Relaxed surfaces of MgBi2S4 (Fd-3m)

Miller indices refer to the conventional cell with roughly a = 11.2 Å. A slab's termination, or an adsorbate's site, needn't be the most stable one. Unless it was free, the lattice is the bulk crystal's, which may come from another functional.

A (100) slab (16 Bi, 8 Mg and 32 S atoms), relaxed in r2SCAN with the first 26 atoms held:
56
Lattice="8.0304 0 0 0 16.0608 0 0 0 25.8167" pbc="T T F"
S 0 0.029 11.509
S 4.015 0.029 11.468
Bi 2.008 2.008 11.489
Bi 6.023 2.008 11.489
S 0 3.986 11.509
S 4.015 3.986 11.468
S 0 8.059 11.509
S 4.015 8.059 11.468
Bi 2.008 10.038 11.489
Bi 6.023 10.038 11.489
S 0 12.017 11.509
S 4.015 12.017 11.468
Mg 4.015 6.023 12.908
Mg 4.015 14.053 12.908
Bi 0 0 14.328
S 1.979 2.008 14.308
S 6.052 2.008 14.308
Bi 0 4.015 14.328
S 1.979 6.023 14.348
S 6.052 6.023 14.348
Bi 0 8.03 14.328
S 1.979 10.038 14.308
S 6.052 10.038 14.308
Bi 0 12.046 14.328
S 1.979 14.053 14.348
S 6.052 14.053 14.348
S 1.558 14.571 8.499
S 2.139 6.031 8.715
S 5.834 10.245 8.741
S 5.872 14.055 8.735
Mg 0.207 0.564 8.824
S 6.093 1.794 8.767
S 2.088 2.099 8.835
Bi 4.134 4.342 8.84
S 6.003 6.116 8.752
Bi 3.924 8.096 8.79
S 2.052 10.005 8.821
Bi 4.029 12.059 8.808
Bi 3.963 15.975 8.806
Mg 0.042 6.006 10.053
Mg 7.899 13.894 10.064
Mg 4.158 2.003 15.687
Mg 4.033 10.034 15.762
S 0.044 0.076 17.002
S 0.049 3.939 17.042
Bi 2.006 5.833 17.026
Bi 5.864 6.251 17.002
S 7.872 7.844 17.042
S 7.868 12.222 17.036
Bi 5.868 13.825 17.001
Bi 2.019 14.228 17.018
Mg 1.663 2.014 17.078
S 3.975 7.963 17.078
S 3.973 12.118 17.072
S 3.624 0.253 17.262
S 3.628 3.75 17.26

A (211) slab (20 Bi, 10 Mg and 40 S atoms), relaxed in r2SCAN with the first 20 atoms held:
70
Lattice="8.0304 0 0 0 19.6704 0 0 0 26.0841" pbc="T T F"
Bi 0 3.278 11.883
Bi 4.015 3.278 11.883
S 0.029 8.208 11.866
S 3.986 8.208 11.866
S 4.044 18.019 11.9
S 8.002 18.019 11.9
Bi 6.023 0 13.042
S 2.008 4.906 13.009
S 6.023 4.882 13.042
Mg 6.023 7.376 13.042
Bi 2.008 9.835 13.042
Mg 6.023 12.294 13.042
S 6.023 14.788 13.042
S 2.008 14.765 13.075
S 4.044 1.651 14.185
S 8.002 1.651 14.185
S 0.029 11.463 14.218
S 3.986 11.463 14.218
Bi 0 16.392 14.201
Bi 4.015 16.392 14.201
Bi 0.411 18.137 7.14
S 3.935 1.121 7.167
S 0.039 1.027 7.32
Bi 2.143 2.458 8.135
S 6.104 17.898 8.281
Mg 5.884 0.697 8.51
S 6.009 8.078 8.549
S 1.998 8.159 8.514
S 2.12 17.492 8.758
Bi 5.992 13.088 8.933
S 0.066 4.786 9.54
S 3.898 4.763 9.507
S 7.929 14.618 9.509
Mg 5.996 5.917 9.568
Bi 4.009 9.553 9.625
Bi 8.022 9.56 9.627
S 4.108 14.62 9.571
Bi 6.073 16.519 10.545
Bi 1.982 6.312 10.57
S 2.028 1.618 10.659
S 1.992 11.359 10.737
Mg 1.998 13.847 10.747
Mg 2.006 18.799 10.733
S 6.013 1.678 10.785
S 6.017 11.352 10.846
S 6.017 8.318 15.238
Mg 1.998 5.824 15.337
S 1.992 8.311 15.347
S 6.013 17.992 15.299
Mg 2.006 0.872 15.351
S 2.028 18.053 15.425
Bi 6.073 3.152 15.539
Bi 1.982 13.359 15.514
S 4.108 5.051 16.513
Bi 4.009 10.117 16.46
Bi 8.022 10.11 16.458
Mg 5.996 13.753 16.516
S 0.066 14.884 16.545
S 7.929 5.053 16.575
S 3.898 14.908 16.577
Bi 5.992 6.582 17.151
S 2.12 2.178 17.326
S 6.009 11.592 17.535
S 1.998 11.512 17.57
Mg 5.884 18.973 17.574
S 6.104 1.772 17.804
Bi 2.143 17.212 17.949
S 0.039 18.643 18.764
Bi 0.411 1.534 18.944
S 3.935 18.55 18.917

A (100) slab (8 Bi, 4 Mg and 16 S atoms), relaxed in r2SCAN with the first 14 atoms held:
28
Lattice="8.0304 0 0 0 8.0304 0 0 0 24.4174" pbc="T T F"
Mg 2.008 0 10.069
S 4.044 0 11.509
S 8.002 0 11.509
Bi 6.023 2.008 11.489
S 4.044 4.015 11.468
S 8.002 4.015 11.468
Bi 6.023 6.023 11.489
Mg 2.008 4.015 12.908
Bi 0 0 14.328
Bi 4.015 0 14.328
S 2.008 1.979 14.348
S 6.023 1.979 14.308
S 2.008 6.052 14.348
S 6.023 6.052 14.308
S 6.023 2.227 8.549
S 6.023 5.804 8.549
S 2.008 2.02 8.674
S 2.008 6.01 8.674
Bi 0.199 4.015 8.824
Bi 3.816 4.015 8.824
Mg 6.023 0 9.064
Mg 6.023 4.015 15.828
S 0.056 0 16.881
S 3.959 0 16.881
Bi 2.008 2.078 17.02
S 0.103 4.015 16.997
S 3.912 4.015 16.997
Bi 2.008 5.953 17.02

A (310) slab (24 Bi, 12 Mg and 48 S atoms), relaxed in r2SCAN with the first 28 atoms held:
84
Lattice="11.3567 0 0 0 17.9565 0 0 0 24.3747" pbc="T T F"
Mg 9.937 1.796 10.847
S 5.699 6.272 10.821
Bi 8.518 6.285 10.847
Mg 7.098 10.774 10.847
Bi 8.518 15.263 10.847
S 11.336 15.25 10.821
S 11.336 6.298 10.873
S 5.699 15.276 10.873
S 2.86 0.026 11.732
Bi 5.678 0 11.745
Bi 0 8.978 11.745
S 2.819 9.004 11.732
S 8.538 8.953 11.758
S 8.497 17.931 11.758
Bi 2.839 2.693 12.643
S 5.658 2.681 12.617
Mg 4.259 7.183 12.643
S 0.02 11.659 12.617
Bi 2.839 11.672 12.643
Mg 1.42 16.161 12.643
S 0.02 2.706 12.668
S 5.658 11.685 12.668
Bi 0 5.387 13.541
S 8.538 5.413 13.528
Bi 5.678 14.365 13.541
S 8.497 14.391 13.528
S 2.819 5.361 13.553
S 2.86 14.34 13.553
S 0.127 5.328 7.268
S 5.551 14.306 7.268
S 5.869 4.551 7.37
Bi 8.963 4.608 7.39
S 11.166 13.529 7.37
Bi 8.072 13.586 7.39
S 8.55 7.05 8.073
S 8.485 16.028 8.073
Bi 5.527 7.042 8.301
S 2.894 7.162 8.264
Bi 0.151 16.02 8.301
S 2.785 16.14 8.264
Mg 10.969 7.432 8.402
Mg 6.066 16.411 8.402
S 5.58 0.759 9.025
S 0.098 9.737 9.025
S 11.331 0.868 9.069
S 5.704 9.846 9.069
Bi 2.578 0.737 9.172
Mg 1.604 5.267 9.182
Bi 3.1 9.715 9.172
Mg 4.074 14.245 9.182
Bi 5.713 3.466 9.738
Bi 11.322 12.444 9.738
S 8.654 3.64 9.792
S 8.381 12.618 9.792
S 2.982 3.468 9.904
S 2.696 12.446 9.904
Mg 7.111 3.59 14.422
S 0.018 8.022 14.378
Mg 9.924 12.569 14.422
S 5.66 17 14.378
S 5.691 8.015 14.495
S 11.344 16.993 14.495
Bi 8.557 8.153 14.664
Bi 8.478 17.132 14.664
S 2.777 1.84 15.192
Bi 11.139 2.005 15.231
S 2.901 10.818 15.192
Bi 5.896 10.983 15.231
S 8.522 1.833 15.385
S 8.513 10.811 15.385
Mg 2.008 8.652 15.575
Mg 3.67 17.631 15.575
S 0.018 4.508 16.04
S 5.66 13.486 16.04
S 5.653 4.499 16.226
Bi 2.86 4.746 16.163
S 0.025 13.477 16.226
Bi 2.818 13.725 16.163
Bi 5.916 6.934 16.908
Bi 11.119 15.913 16.908
S 8.446 7.186 17.035
S 8.589 16.164 17.035
S 2.815 7.105 17.146
S 2.863 16.083 17.146

A (210) slab (20 Bi, 10 Mg and 40 S atoms), relaxed in r2SCAN with the first 22 atoms held:
70
Lattice="11.3567 0 0 -5.6784 12.6972 0 0 0 27.1936" pbc="T T F"
Mg 4.259 6.983 11.683
Bi 0 5.079 12.318
S 2.819 5.052 12.327
S 8.538 5.106 12.309
S 0.02 11.418 12.291
Bi 2.839 11.427 12.318
S 5.658 11.437 12.345
Mg 7.098 3.174 12.953
S 8.538 1.242 13.597
Bi 0 1.27 13.588
S 2.819 1.297 13.579
Bi -2.839 7.618 13.588
S -0.02 7.609 13.56
S 5.699 7.627 13.615
Mg -1.42 12.062 14.223
S 0.02 3.8 14.83
S 2.86 10.185 14.848
Bi 2.839 3.809 14.857
S 5.658 3.818 14.885
S -2.86 10.13 14.866
Bi 5.678 10.158 14.857
Mg 1.42 8.253 15.492
S 2.837 7.638 7.201
S -2.874 7.533 7.274
Bi 5.989 7.866 7.336
S 2.895 3.691 8.504
S 8.447 3.791 8.463
Bi 2.844 9.848 8.476
S 5.701 10.058 8.535
Mg 2.089 5.932 8.645
S 0.022 10.131 8.613
Bi 5.674 3.849 8.701
Bi -2.749 6.249 9.529
S 5.628 6.313 9.579
S -2.829 12.67 9.725
S -0.015 6.344 9.794
Bi -0.15 12.425 9.824
S 2.755 12.622 9.874
Mg 9.223 2.158 10.005
Mg -4.213 10.771 10.444
Bi 2.774 2.414 10.862
S 2.833 8.871 10.907
S 5.66 2.644 10.958
Bi -0.114 8.837 11.007
S -0.01 2.506 11.131
S -2.815 8.813 11.053
S 8.497 6.391 16.117
Bi 2.708 12.665 16.093
S 5.646 0.029 16.184
S 5.622 12.66 16.196
Bi 5.777 6.239 16.294
S 2.746 6.285 16.252
Mg -1.364 4.508 16.757
Bi -2.581 9.047 17.283
S 8.613 2.478 17.42
S 0.035 9.01 17.358
S 5.772 9.029 17.365
S 2.866 2.841 17.544
Bi 5.745 2.757 17.722
Mg 1.546 0.845 17.949
Mg 5.29 11.2 18.357
S -2.815 11.501 18.481
Bi 2.243 5.199 18.589
Bi -0.193 11.629 18.57
S 5.752 5.14 18.678
S 2.84 11.595 18.681
S -0.181 4.923 18.788
Bi 8.952 1.234 19.703
S 0.089 0.418 19.822
S 5.878 1.277 19.869
